Relaxed structures from a DFT study of the reaction Si-H* + SiH2(NEt2)2 → Si-SiH2(NEt2)* + HNEt2 (ligand exchange on a hydrogen-ended surface) on Si(100)-(2×1), with one H on each dimer atom

They can include metastable forms and reference structures, such as a clean host or a free molecule. Learned potentials proposed many of the starting structures, and made any amorphous part.

A slab (C8H46N2Si57), relaxed in r2SCAN+rVV10 with the first 32 atoms held:
113
Lattice="10.8715 0 0 0 10.8715 0 0 0 30" pbc="T T F"
H 0.806 0.806 6.005
H 6.239 0.804 6
H 1.912 1.912 6.005
H 7.35 1.914 6
H 3.524 3.524 6.005
H 8.957 3.522 6
H 4.63 4.63 6.005
H 10.068 4.632 6
H 0.804 6.239 6
H 6.242 6.242 6.005
H 7.348 7.348 6.005
H 1.914 7.35 6
H 3.522 8.957 6
H 8.959 8.959 6.005
H 4.632 10.068 6
H 10.066 10.066 6.005
Si 0 0 6.928
Si 5.436 0 6.928
Si 2.718 2.718 6.928
Si 8.154 2.718 6.928
Si 0 5.436 6.928
Si 5.436 5.436 6.928
Si 2.718 8.154 6.928
Si 8.154 8.154 6.928
Si 4.077 1.359 8.287
Si 9.513 1.359 8.287
Si 1.359 4.077 8.287
Si 6.795 4.077 8.287
Si 4.077 6.795 8.287
Si 9.513 6.795 8.287
Si 1.359 9.513 8.287
Si 6.795 9.513 8.287
Si 8.131 0.023 9.645
Si 5.46 2.691 9.643
Si 10.847 2.74 9.643
Si 8.176 5.414 9.643
Si 2.695 5.459 9.642
Si 0.02 8.132 9.643
Si 5.414 8.177 9.644
Si 2.744 10.849 9.642
Si 1.36 1.358 10.914
Si 4.076 4.072 10.912
Si 6.796 6.797 10.92
Si 9.511 9.514 10.921
Si 6.794 1.356 11.088
Si 9.507 4.073 11.083
Si 1.357 6.796 11.08
Si 4.084 9.518 11.084
Si 2.716 2.718 12.23
Si 5.439 5.426 12.225
Si 8.147 8.163 12.242
Si 0.006 10.87 12.232
Si 5.44 0.002 12.499
Si 8.152 2.713 12.49
Si 10.866 5.434 12.476
Si 2.72 8.16 12.471
Si 9.594 1.277 13.724
Si 3.998 1.441 13.727
Si 1.426 4.002 13.717
Si 6.715 4.149 13.733
Si 4.15 6.717 13.696
Si 9.438 6.871 13.716
Si 1.294 9.59 13.724
Si 6.872 9.441 13.756
Si 2.213 0.513 14.946
Si 0.507 2.211 14.943
Si 4.899 3.247 14.938
Si 3.207 4.949 14.925
Si 7.648 5.946 14.935
Si 5.928 7.629 14.932
Si 10.384 8.647 14.937
Si 8.692 10.353 14.95
H 2.598 0.145 16.339
H 0.128 2.591 16.339
H 5.225 2.897 16.348
H 2.836 5.334 16.32
H 8.037 5.584 16.33
H 5.504 7.947 16.323
H 10.76 8.266 16.333
H 5.829 0.322 16.414
H 8.392 10.735 16.36
H 7.293 2.161 16.877
H 3.206 8.518 17.144
H 6.644 9.296 17.76
Si 6.046 10.658 17.791
C 7.594 2.144 17.93
H 8.692 2.162 17.926
H 7.461 4.295 18.17
C 2.888 8.64 18.183
H 2.044 9.333 18.195
H 4.014 1.543 18.295
N 7.115 0.907 18.525
H 2.529 7.674 18.547
H 5.972 3.425 18.573
C 7.062 3.389 18.631
N 4.574 10.435 18.638
H 2.707 0.507 18.821
H 9.078 9.864 18.95
H 9.82 0.592 19.044
C 3.769 0.727 18.987
H 4.861 8.413 19.005
C 4.045 9.141 19.044
C 9.151 10.769 19.556
H 7.343 3.401 19.686
C 7.769 0.511 19.768
H 3.723 9.187 20.093
H 7.124 10.66 20.28
C 3.988 1.203 20.419
H 7.842 1.373 20.441
H 9.609 10.507 20.513
H 5.026 1.51 20.557
H 3.342 2.052 20.653
H 3.771 0.408 21.135

A slab (C8H46N2Si57), relaxed in r2SCAN+rVV10 with the first 32 atoms held:
113
Lattice="10.8715 0 0 0 10.8715 0 0 0 30" pbc="T T F"
H 0.806 0.806 6.005
H 6.239 0.804 6
H 1.912 1.912 6.005
H 7.35 1.914 6
H 3.524 3.524 6.005
H 8.957 3.522 6
H 4.63 4.63 6.005
H 10.068 4.632 6
H 0.804 6.239 6
H 6.242 6.242 6.005
H 7.348 7.348 6.005
H 1.914 7.35 6
H 3.522 8.957 6
H 8.959 8.959 6.005
H 4.632 10.068 6
H 10.066 10.066 6.005
Si 0 0 6.928
Si 5.436 0 6.928
Si 2.718 2.718 6.928
Si 8.154 2.718 6.928
Si 0 5.436 6.928
Si 5.436 5.436 6.928
Si 2.718 8.154 6.928
Si 8.154 8.154 6.928
Si 4.077 1.359 8.287
Si 9.513 1.359 8.287
Si 1.359 4.077 8.287
Si 6.795 4.077 8.287
Si 4.077 6.795 8.287
Si 9.513 6.795 8.287
Si 1.359 9.513 8.287
Si 6.795 9.513 8.287
Si 8.13 0.024 9.644
Si 5.459 2.693 9.643
Si 10.848 2.742 9.643
Si 8.177 5.414 9.643
Si 2.695 5.459 9.644
Si 0.021 8.131 9.643
Si 5.413 8.176 9.645
Si 2.744 10.848 9.641
Si 1.364 1.36 10.912
Si 4.077 4.075 10.917
Si 6.795 6.793 10.92
Si 9.509 9.511 10.918
Si 6.793 1.359 11.085
Si 9.511 4.079 11.083
Si 1.357 6.795 11.083
Si 4.079 9.514 11.084
Si 2.718 2.719 12.233
Si 5.439 5.429 12.234
Si 8.147 8.157 12.239
Si 0.007 10.87 12.222
Si 5.435 0 12.49
Si 8.15 2.721 12.482
Si 10.868 5.438 12.485
Si 2.718 8.153 12.481
Si 9.594 1.285 13.703
Si 4 1.437 13.728
Si 1.433 4.003 13.724
Si 6.718 4.151 13.737
Si 4.153 6.716 13.716
Si 9.433 6.874 13.727
Si 6.865 9.438 13.738
Si 1.283 9.588 13.72
Si 2.204 0.51 14.935
Si 0.502 2.211 14.936
Si 3.222 4.933 14.942
Si 7.645 5.947 14.95
Si 5.933 7.641 14.946
Si 10.365 8.664 14.942
Si 8.673 10.372 14.921
Si 4.921 3.226 14.952
H 2.569 0.136 16.331
H 0.123 2.582 16.333
H 2.844 5.317 16.336
H 8.029 5.58 16.344
H 5.519 7.986 16.337
H 10.74 8.296 16.341
H 8.324 10.801 16.301
H 5.278 2.848 16.353
H 7.774 2.499 16.982
H 5.841 10.761 16.96
H 3.422 8.711 17.596
H 7.27 8.985 17.903
C 8.011 2.796 18.008
H 9.735 0.659 18.092
H 9.097 2.842 18.103
H 3.801 0.204 18.212
H 7.622 3.804 18.169
Si 6.527 10.246 18.185
H 1.983 9.353 18.404
C 3.037 9.094 18.544
H 9.263 9.912 18.565
C 9.161 0.093 18.842
N 7.748 0.428 18.777
C 7.394 1.824 19.008
H 6.302 1.9 18.962
C 3.842 10.31 18.993
H 3.091 8.289 19.28
N 5.237 10.017 19.283
H 3.374 10.755 19.88
H 7.668 2.127 20.028
C 9.777 0.318 20.217
H 10.821 10.868 20.219
H 9.759 1.372 20.502
H 6.467 8.942 20.578
C 5.509 9.475 20.609
H 4.753 8.721 20.862
H 9.239 10.622 20.979
H 6.376 0.373 21.488
H 4.634 0.235 21.747
C 5.568 10.543 21.696
H 5.741 10.093 22.676

A slab (C8H46N2Si57), relaxed in r2SCAN+rVV10 with the first 32 atoms held:
113
Lattice="10.8715 0 0 0 10.8715 0 0 0 30" pbc="T T F"
H 0.806 0.806 6.005
H 6.239 0.804 6
H 1.912 1.912 6.005
H 7.35 1.914 6
H 3.524 3.524 6.005
H 8.957 3.522 6
H 4.63 4.63 6.005
H 10.068 4.632 6
H 0.804 6.239 6
H 6.242 6.242 6.005
H 7.348 7.348 6.005
H 1.914 7.35 6
H 3.522 8.957 6
H 8.959 8.959 6.005
H 4.632 10.068 6
H 10.066 10.066 6.005
Si 0 0 6.928
Si 5.436 0 6.928
Si 2.718 2.718 6.928
Si 8.154 2.718 6.928
Si 0 5.436 6.928
Si 5.436 5.436 6.928
Si 2.718 8.154 6.928
Si 8.154 8.154 6.928
Si 4.077 1.359 8.287
Si 9.513 1.359 8.287
Si 1.359 4.077 8.287
Si 6.795 4.077 8.287
Si 4.077 6.795 8.287
Si 9.513 6.795 8.287
Si 1.359 9.513 8.287
Si 6.795 9.513 8.287
Si 8.131 0.024 9.644
Si 5.461 2.692 9.642
Si 10.848 2.74 9.644
Si 8.177 5.413 9.644
Si 2.695 5.459 9.642
Si 0.021 8.132 9.643
Si 5.413 8.178 9.643
Si 2.742 10.849 9.643
Si 1.359 1.358 10.918
Si 4.077 4.073 10.912
Si 6.796 6.797 10.918
Si 9.512 9.515 10.92
Si 6.796 1.358 11.087
Si 9.509 4.073 11.084
Si 1.357 6.795 11.08
Si 4.082 9.517 11.084
Si 0.003 -0.001 12.237
Si 2.719 2.717 12.231
Si 5.439 5.429 12.225
Si 8.148 8.161 12.237
Si 5.44 0.003 12.493
Si 8.154 2.714 12.493
Si 10.868 5.434 12.477
Si 2.718 8.158 12.474
Si 9.591 1.277 13.735
Si 4.002 1.44 13.728
Si 1.43 3.999 13.717
Si 6.718 4.153 13.73
Si 4.148 6.717 13.699
Si 9.437 6.871 13.715
Si 6.872 9.441 13.744
Si 1.292 9.588 13.726
Si 2.217 0.508 14.946
Si 0.513 2.21 14.945
Si 4.912 3.243 14.937
Si 3.213 4.942 14.927
Si 7.645 5.952 14.933
Si 5.93 7.636 14.925
Si 10.378 8.647 14.938
Si 8.681 10.349 14.955
H 2.603 0.131 16.335
H 0.149 2.597 16.341
H 5.258 2.895 16.343
H 2.844 5.322 16.324
H 8.025 5.605 16.334
H 5.518 7.965 16.317
H 10.75 8.26 16.332
H 8.354 10.714 16.363
H 5.742 0.421 16.694
H 7.738 2.208 16.683
H 3.14 8.361 16.889
H 8.109 3.676 17.595
C 8.014 2.589 17.67
H 6.629 9.291 17.844
H 8.988 2.172 17.926
C 2.802 8.334 17.928
H 1.923 8.974 18.009
Si 5.903 10.577 17.994
H 2.49 7.313 18.161
H 5.991 2.615 18.383
H 3.72 1.245 18.493
N 4.374 10.144 18.637
C 6.959 2.21 18.703
H 2.441 0.089 18.768
H 4.776 8.115 18.751
C 3.917 8.782 18.868
N 6.839 0.777 18.951
C 3.47 0.337 19.055
H 9.391 10.697 19.317
H 7.186 2.7 19.658
H 3.581 8.669 19.909
H 9.322 1.4 20.118
C 7.458 0.285 20.172
C 8.981 0.365 20.173
H 7.151 10.114 20.312
C 3.532 0.636 20.55
H 4.531 0.979 20.826
H 2.81 1.41 20.822
H 7.066 0.835 21.041
H 3.305 10.617 21.138
H 9.388 10.802 21.088

A slab (C4H35NSi57), relaxed in r2SCAN+rVV10 with the first 32 atoms held:
97
Lattice="10.8715 0 0 0 10.8715 0 0 0 30" pbc="T T F"
H 0.806 0.806 6.005
H 6.239 0.804 6
H 1.912 1.912 6.005
H 7.35 1.914 6
H 3.524 3.524 6.005
H 8.957 3.522 6
H 4.63 4.63 6.005
H 10.068 4.632 6
H 0.804 6.239 6
H 6.242 6.242 6.005
H 7.348 7.348 6.005
H 1.914 7.35 6
H 3.522 8.957 6
H 8.959 8.959 6.005
H 4.632 10.068 6
H 10.066 10.066 6.005
Si 0 0 6.928
Si 5.436 0 6.928
Si 2.718 2.718 6.928
Si 8.154 2.718 6.928
Si 0 5.436 6.928
Si 5.436 5.436 6.928
Si 2.718 8.154 6.928
Si 8.154 8.154 6.928
Si 4.077 1.359 8.287
Si 9.513 1.359 8.287
Si 1.359 4.077 8.287
Si 6.795 4.077 8.287
Si 4.077 6.795 8.287
Si 9.513 6.795 8.287
Si 1.359 9.513 8.287
Si 6.795 9.513 8.287
Si 8.131 0.025 9.644
Si 5.46 2.695 9.643
Si 10.848 2.741 9.645
Si 8.178 5.408 9.641
Si 2.695 5.46 9.644
Si 0.023 8.133 9.643
Si 5.412 8.176 9.643
Si 2.74 10.849 9.643
Si 1.358 1.358 10.918
Si 4.078 4.077 10.917
Si 6.794 6.788 10.911
Si 9.514 9.516 10.919
Si 6.796 1.362 11.085
Si 9.51 4.075 11.087
Si 1.357 6.796 11.084
Si 4.076 9.515 11.083
Si 10.869 0.006 12.24
Si 2.72 2.717 12.23
Si 5.436 5.436 12.235
Si 8.154 8.147 12.22
Si 5.438 0.002 12.482
Si 8.154 2.717 12.495
Si 10.869 5.436 12.483
Si 2.714 8.158 12.483
Si 9.582 1.276 13.741
Si 4.004 1.438 13.724
Si 1.432 3.997 13.718
Si 6.717 4.157 13.735
Si 4.15 6.724 13.721
Si 9.435 6.877 13.721
Si 6.88 9.434 13.704
Si 1.28 9.592 13.729
Si 2.217 0.509 14.942
Si 0.511 2.21 14.947
Si 4.914 3.236 14.944
Si 3.214 4.937 14.936
Si 7.642 5.958 14.941
Si 5.939 7.659 14.934
Si 10.357 8.668 14.945
Si 8.644 10.36 14.964
H 2.604 0.134 16.336
H 0.18 2.61 16.346
H 5.266 2.87 16.348
H 2.835 5.312 16.331
H 8.023 5.599 16.34
H 5.564 8.039 16.33
H 10.738 8.272 16.335
H 7.746 2.815 16.598
H 6.452 0.601 16.85
Si 7.85 0.132 17.082
H 9.149 3.435 17.446
H 0.27 0.144 17.586
C 8.271 2.786 17.561
N 8.725 1.422 17.803
H 7.806 9.816 17.978
H 7.031 4.346 18.412
C 10.659 0.069 18.563
H 10.1 10.004 18.598
C 7.358 3.332 18.651
C 9.762 1.27 18.814
H 10.373 2.181 18.797
H 6.471 2.702 18.754
H 0.567 0.014 19.325
H 7.871 3.358 19.614
H 9.333 1.201 19.825

A slab (C4H35NSi57), relaxed in r2SCAN+rVV10 with the first 32 atoms held:
97
Lattice="10.8715 0 0 0 10.8715 0 0 0 30" pbc="T T F"
H 0.806 0.806 6.005
H 6.239 0.804 6
H 1.912 1.912 6.005
H 7.35 1.914 6
H 3.524 3.524 6.005
H 8.957 3.522 6
H 4.63 4.63 6.005
H 10.068 4.632 6
H 0.804 6.239 6
H 6.242 6.242 6.005
H 7.348 7.348 6.005
H 1.914 7.35 6
H 3.522 8.957 6
H 8.959 8.959 6.005
H 4.632 10.068 6
H 10.066 10.066 6.005
Si 0 0 6.928
Si 5.436 0 6.928
Si 2.718 2.718 6.928
Si 8.154 2.718 6.928
Si 0 5.436 6.928
Si 5.436 5.436 6.928
Si 2.718 8.154 6.928
Si 8.154 8.154 6.928
Si 4.077 1.359 8.287
Si 9.513 1.359 8.287
Si 1.359 4.077 8.287
Si 6.795 4.077 8.287
Si 4.077 6.795 8.287
Si 9.513 6.795 8.287
Si 1.359 9.513 8.287
Si 6.795 9.513 8.287
Si 8.13 0.023 9.644
Si 5.459 2.693 9.642
Si 10.848 2.742 9.644
Si 8.177 5.414 9.643
Si 2.694 5.459 9.644
Si 0.021 8.131 9.643
Si 5.413 8.177 9.645
Si 2.745 10.847 9.641
Si 1.365 1.359 10.911
Si 4.077 4.074 10.915
Si 6.796 6.796 10.92
Si 9.511 9.511 10.919
Si 6.793 1.359 11.085
Si 9.51 4.078 11.084
Si 1.355 6.795 11.083
Si 4.077 9.513 11.086
Si 0.008 -0.001 12.221
Si 2.717 2.718 12.232
Si 5.438 5.43 12.228
Si 8.15 8.159 12.242
Si 5.435 0.002 12.49
Si 8.153 2.717 12.484
Si 10.865 5.439 12.486
Si 2.713 8.155 12.482
Si 9.591 1.269 13.703
Si 3.996 1.436 13.73
Si 1.43 4.001 13.721
Si 6.716 4.15 13.729
Si 4.15 6.715 13.709
Si 9.43 6.874 13.734
Si 6.874 9.447 13.738
Si 1.276 9.589 13.725
Si 2.202 0.509 14.943
Si 0.498 2.211 14.935
Si 4.919 3.231 14.945
Si 3.219 4.934 14.936
Si 7.638 5.942 14.948
Si 5.933 7.644 14.931
Si 10.35 8.672 14.948
Si 8.654 10.384 14.972
H 2.577 0.127 16.338
H 0.123 2.594 16.328
H 5.284 2.863 16.346
H 2.844 5.318 16.331
H 8.008 5.565 16.346
H 5.514 8.002 16.316
H 10.741 8.289 16.341
H 5.506 0.1 16.788
H 7.708 1.837 16.754
Si 8.2 0.466 17.083
H 9.494 0.554 17.812
C 5.645 10.649 17.828
H 8.308 8.095 17.902
H 5.199 9.649 17.887
N 7.074 10.573 18.118
H 6.625 7.816 18.354
H 3.845 0.767 18.515
H 5.316 1.746 18.655
C 7.583 8.193 18.714
C 4.911 0.738 18.755
C 7.478 9.646 19.166
H 7.908 7.554 19.538
H 8.445 9.974 19.559
H 5.014 0.432 19.798
H 6.767 9.725 19.997

A slab (C4H35NSi57), relaxed in r2SCAN+rVV10 with the first 32 atoms held:
97
Lattice="10.8715 0 0 0 10.8715 0 0 0 30" pbc="T T F"
H 0.806 0.806 6.005
H 6.239 0.804 6
H 1.912 1.912 6.005
H 7.35 1.914 6
H 3.524 3.524 6.005
H 8.957 3.522 6
H 4.63 4.63 6.005
H 10.068 4.632 6
H 0.804 6.239 6
H 6.242 6.242 6.005
H 7.348 7.348 6.005
H 1.914 7.35 6
H 3.522 8.957 6
H 8.959 8.959 6.005
H 4.632 10.068 6
H 10.066 10.066 6.005
Si 0 0 6.928
Si 5.436 0 6.928
Si 2.718 2.718 6.928
Si 8.154 2.718 6.928
Si 0 5.436 6.928
Si 5.436 5.436 6.928
Si 2.718 8.154 6.928
Si 8.154 8.154 6.928
Si 4.077 1.359 8.287
Si 9.513 1.359 8.287
Si 1.359 4.077 8.287
Si 6.795 4.077 8.287
Si 4.077 6.795 8.287
Si 9.513 6.795 8.287
Si 1.359 9.513 8.287
Si 6.795 9.513 8.287
Si 8.13 0.024 9.644
Si 5.46 2.693 9.644
Si 10.85 2.74 9.643
Si 8.178 5.41 9.641
Si 2.695 5.458 9.644
Si 0.021 8.133 9.644
Si 5.412 8.178 9.641
Si 2.741 10.849 9.644
Si 1.358 1.358 10.919
Si 4.077 4.074 10.918
Si 6.795 6.794 10.909
Si 9.511 9.516 10.921
Si 6.795 1.359 11.088
Si 9.511 4.071 11.082
Si 1.358 6.796 11.081
Si 4.081 9.517 11.083
Si 10.865 0.008 12.239
Si 2.72 2.713 12.237
Si 5.438 5.437 12.225
Si 8.149 8.152 12.228
Si 5.439 0 12.494
Si 8.155 2.716 12.492
Si 10.869 5.432 12.477
Si 2.718 8.16 12.476
Si 9.583 1.281 13.745
Si 4.003 1.435 13.739
Si 1.432 4.001 13.72
Si 6.721 4.16 13.722
Si 4.152 6.724 13.71
Si 9.436 6.869 13.712
Si 6.88 9.435 13.729
Si 1.284 9.593 13.718
Si 2.206 0.507 14.948
Si 0.509 2.216 14.949
Si 4.922 3.248 14.933
Si 3.217 4.942 14.929
Si 7.649 5.951 14.938
Si 5.939 7.642 14.935
Si 10.366 8.657 14.922
Si 8.663 10.36 14.971
H 2.566 0.12 16.345
H 0.151 2.6 16.347
H 5.293 2.917 16.338
H 2.846 5.32 16.326
H 8.029 5.595 16.336
H 5.547 7.988 16.334
H 10.746 8.275 16.318
H 5.497 10.306 16.732
H 7.765 3.115 16.861
H 4.834 0.967 17.26
Si 8.179 10.556 17.259
C 5.508 0.156 17.558
N 6.857 0.694 17.685
H 7.9 9.143 17.659
H 9.018 2.455 17.918
C 8.012 2.878 17.898
H 9.402 0.134 17.977
C 6.99 1.914 18.477
H 6.008 2.399 18.491
H 8.033 3.808 18.47
H 3.965 9.989 18.665
C 4.981 10.361 18.821
H 5.614 9.518 19.107
H 7.243 1.696 19.525
H 4.956 0.195 19.653

A slab (C4H35NSi57), relaxed in r2SCAN+rVV10 with the first 32 atoms held:
97
Lattice="10.8715 0 0 0 10.8715 0 0 0 30" pbc="T T F"
H 0.806 0.806 6.006
H 6.239 0.804 6
H 1.912 1.912 6.006
H 7.35 1.914 6
H 3.524 3.524 6.006
H 8.957 3.522 6
H 4.63 4.63 6.006
H 10.068 4.632 6
H 0.804 6.239 6
H 6.242 6.242 6.006
H 7.348 7.348 6.006
H 1.914 7.35 6
H 3.522 8.957 6
H 8.959 8.959 6.006
H 4.632 10.068 6
H 10.066 10.066 6.006
Si 0 0 6.928
Si 5.436 0 6.928
Si 2.718 2.718 6.928
Si 8.154 2.718 6.928
Si 0 5.436 6.928
Si 5.436 5.436 6.928
Si 2.718 8.154 6.928
Si 8.154 8.154 6.928
Si 4.077 1.359 8.287
Si 9.513 1.359 8.287
Si 1.359 4.077 8.287
Si 6.795 4.077 8.287
Si 4.077 6.795 8.287
Si 9.513 6.795 8.287
Si 1.359 9.513 8.287
Si 6.795 9.513 8.287
Si 8.13 0.024 9.645
Si 5.459 2.693 9.642
Si 10.848 2.742 9.644
Si 8.177 5.414 9.644
Si 2.694 5.46 9.644
Si 0.021 8.131 9.643
Si 5.413 8.177 9.646
Si 2.745 10.848 9.641
Si 1.365 1.359 10.911
Si 4.077 4.075 10.915
Si 6.797 6.796 10.921
Si 9.511 9.512 10.919
Si 6.793 1.36 11.086
Si 9.51 4.078 11.085
Si 1.355 6.796 11.084
Si 4.078 9.514 11.086
Si 0.008 0 12.222
Si 2.717 2.719 12.233
Si 5.439 5.43 12.229
Si 8.15 8.159 12.242
Si 5.435 0.003 12.491
Si 8.153 2.717 12.486
Si 10.865 5.44 12.487
Si 2.713 8.156 12.482
Si 9.591 1.269 13.704
Si 3.996 1.437 13.73
Si 1.429 4.002 13.721
Si 6.717 4.151 13.732
Si 4.15 6.716 13.709
Si 9.43 6.875 13.735
Si 6.875 9.448 13.738
Si 1.276 9.59 13.725
Si 2.201 0.51 14.943
Si 0.497 2.212 14.935
Si 4.918 3.233 14.946
Si 3.218 4.935 14.936
Si 5.932 7.646 14.93
Si 10.352 8.672 14.949
Si 7.638 5.945 14.95
Si 8.656 10.383 14.973
H 2.576 0.128 16.339
H 0.123 2.597 16.329
H 5.279 2.867 16.348
H 2.843 5.319 16.331
H 8.008 5.571 16.349
H 5.513 8.002 16.316
H 10.746 8.291 16.34
H 7.672 1.836 16.724
H 5.483 0.107 16.794
Si 8.181 0.476 17.074
H 9.471 0.589 17.808
C 5.629 10.652 17.832
H 8.348 8.129 17.916
H 5.191 9.648 17.887
N 7.059 10.585 18.115
H 6.656 7.831 18.322
H 3.823 0.746 18.536
H 5.282 1.742 18.666
C 7.601 8.215 18.709
C 4.89 0.729 18.767
C 7.469 9.664 19.167
H 7.911 7.573 19.537
H 8.427 10.006 19.57
H 5.007 0.423 19.808
H 6.749 9.73 19.991

A slab (C4H35NSi57), relaxed in r2SCAN+rVV10 with the first 32 atoms held:
97
Lattice="10.8715 0 0 0 10.8715 0 0 0 30" pbc="T T F"
H 0.806 0.806 6.005
H 6.239 0.804 6
H 1.912 1.912 6.005
H 7.35 1.914 6
H 3.524 3.524 6.005
H 8.957 3.522 6
H 4.63 4.63 6.005
H 10.068 4.632 6
H 0.804 6.239 6
H 6.242 6.242 6.005
H 7.348 7.348 6.005
H 1.914 7.35 6
H 3.522 8.957 6
H 8.959 8.959 6.005
H 4.632 10.068 6
H 10.066 10.066 6.005
Si 0 0 6.928
Si 5.436 0 6.928
Si 2.718 2.718 6.928
Si 8.154 2.718 6.928
Si 0 5.436 6.928
Si 5.436 5.436 6.928
Si 2.718 8.154 6.928
Si 8.154 8.154 6.928
Si 4.077 1.359 8.287
Si 9.513 1.359 8.287
Si 1.359 4.077 8.287
Si 6.795 4.077 8.287
Si 4.077 6.795 8.287
Si 9.513 6.795 8.287
Si 1.359 9.513 8.287
Si 6.795 9.513 8.287
Si 8.13 0.024 9.645
Si 5.46 2.694 9.642
Si 10.849 2.74 9.644
Si 8.178 5.409 9.641
Si 2.695 5.46 9.644
Si 0.022 8.133 9.643
Si 5.412 8.177 9.643
Si 2.741 10.848 9.643
Si 1.359 1.357 10.919
Si 4.079 4.076 10.915
Si 6.794 6.789 10.912
Si 9.512 9.515 10.92
Si 6.795 1.361 11.087
Si 9.511 4.074 11.084
Si 1.357 6.798 11.082
Si 4.078 9.515 11.085
Si 10.868 0.005 12.24
Si 2.723 2.716 12.23
Si 5.437 5.434 12.232
Si 8.151 8.147 12.224
Si 5.438 0.002 12.488
Si 8.152 2.719 12.492
Si 10.869 5.436 12.478
Si 2.715 8.159 12.484
Si 9.584 1.282 13.737
Si 4.003 1.439 13.731
Si 1.437 4.004 13.711
Si 6.717 4.157 13.734
Si 4.152 6.722 13.717
Si 9.432 6.869 13.718
Si 6.879 9.433 13.714
Si 1.281 9.595 13.731
Si 2.208 0.517 14.947
Si 0.507 2.225 14.938
Si 4.921 3.236 14.948
Si 3.218 4.937 14.935
Si 7.642 5.954 14.947
Si 5.935 7.653 14.939
Si 10.355 8.66 14.934
Si 8.654 10.364 14.959
H 2.584 0.144 16.345
H 0.145 2.634 16.325
H 2.835 5.314 16.329
H 8.025 5.595 16.345
H 5.538 8.021 16.329
H 10.73 8.274 16.329
H 5.286 2.875 16.35
H 6.634 0.76 17.054
Si 7.869 10.804 17.121
H 10.728 0.042 17.159
H 8.44 3.449 17.659
H 7.464 9.468 17.667
N 9.007 0.789 18.074
C 10.397 0.363 18.156
H 0.149 1.227 18.409
H 10.014 3.339 18.451
C 8.939 3.218 18.602
H 10.072 9.212 18.859
C 8.595 1.802 19.043
C 10.637 10.102 19.148
H 7.515 1.726 19.198
H 0.824 9.835 19.183
H 8.62 3.949 19.35
H 9.056 1.585 20.016
H 10.325 10.389 20.154

A slab (C8H46N2Si57), relaxed in r2SCAN+rVV10 with the first 32 atoms held:
113
Lattice="10.8715 0 0 0 10.8715 0 0 0 30" pbc="T T F"
H 0.806 0.806 6.005
H 6.239 0.804 6
H 1.912 1.912 6.005
H 7.35 1.914 6
H 3.524 3.524 6.005
H 8.957 3.522 6
H 4.63 4.63 6.005
H 10.068 4.632 6
H 0.804 6.239 6
H 6.242 6.242 6.005
H 7.348 7.348 6.005
H 1.914 7.35 6
H 3.522 8.957 6
H 8.959 8.959 6.005
H 4.632 10.068 6
H 10.066 10.066 6.005
Si 0 0 6.928
Si 5.436 0 6.928
Si 2.718 2.718 6.928
Si 8.154 2.718 6.928
Si 0 5.436 6.928
Si 5.436 5.436 6.928
Si 2.718 8.154 6.928
Si 8.154 8.154 6.928
Si 4.077 1.359 8.287
Si 9.513 1.359 8.287
Si 1.359 4.077 8.287
Si 6.795 4.077 8.287
Si 4.077 6.795 8.287
Si 9.513 6.795 8.287
Si 1.359 9.513 8.287
Si 6.795 9.513 8.287
Si 8.131 0.023 9.645
Si 5.46 2.691 9.643
Si 10.847 2.741 9.643
Si 8.176 5.414 9.643
Si 2.695 5.459 9.642
Si 0.02 8.132 9.643
Si 5.414 8.177 9.644
Si 2.744 10.849 9.642
Si 1.36 1.358 10.914
Si 4.076 4.072 10.913
Si 6.796 6.797 10.92
Si 9.511 9.514 10.921
Si 6.794 1.356 11.088
Si 9.507 4.074 11.083
Si 1.357 6.796 11.08
Si 4.084 9.519 11.084
Si 2.716 2.718 12.231
Si 5.439 5.426 12.225
Si 8.146 8.162 12.242
Si 0.006 10.87 12.232
Si 5.44 0.002 12.499
Si 8.152 2.714 12.49
Si 10.866 5.434 12.476
Si 2.719 8.16 12.472
Si 9.593 1.277 13.724
Si 3.998 1.441 13.728
Si 1.426 4.002 13.717
Si 6.715 4.149 13.733
Si 4.15 6.718 13.697
Si 9.438 6.871 13.717
Si 1.294 9.59 13.725
Si 6.872 9.441 13.755
Si 2.213 0.513 14.947
Si 0.506 2.211 14.943
Si 4.9 3.246 14.938
Si 3.207 4.949 14.926
Si 7.647 5.946 14.936
Si 5.928 7.63 14.932
Si 10.384 8.648 14.937
Si 8.692 10.352 14.949
H 2.597 0.146 16.34
H 0.127 2.591 16.339
H 5.227 2.896 16.348
H 2.836 5.334 16.321
H 8.037 5.584 16.331
H 5.504 7.949 16.323
H 10.759 8.267 16.333
H 5.832 0.315 16.42
H 8.39 10.734 16.358
H 7.296 2.155 16.872
H 3.194 8.525 17.168
H 6.644 9.291 17.772
Si 6.051 10.655 17.799
C 7.6 2.142 17.924
H 8.698 2.166 17.917
H 7.452 4.293 18.156
C 2.879 8.658 18.206
H 2.042 9.359 18.214
H 4.029 1.552 18.298
N 7.13 0.904 18.522
H 5.973 3.414 18.573
C 7.064 3.386 18.624
H 2.51 7.7 18.579
N 4.58 10.443 18.649
H 2.717 0.526 18.829
H 9.106 9.869 18.932
H 9.843 0.599 19.027
C 3.78 0.741 18.994
H 4.853 8.422 19.022
C 4.043 9.155 19.061
C 9.178 10.773 19.54
H 7.352 3.406 19.677
C 7.795 0.51 19.76
H 3.725 9.207 20.111
H 7.156 10.656 20.277
C 4.003 1.221 20.423
H 7.868 1.373 20.433
H 9.642 10.511 20.493
H 5.044 1.522 20.559
H 3.362 2.075 20.654
H 3.781 0.43 21.142
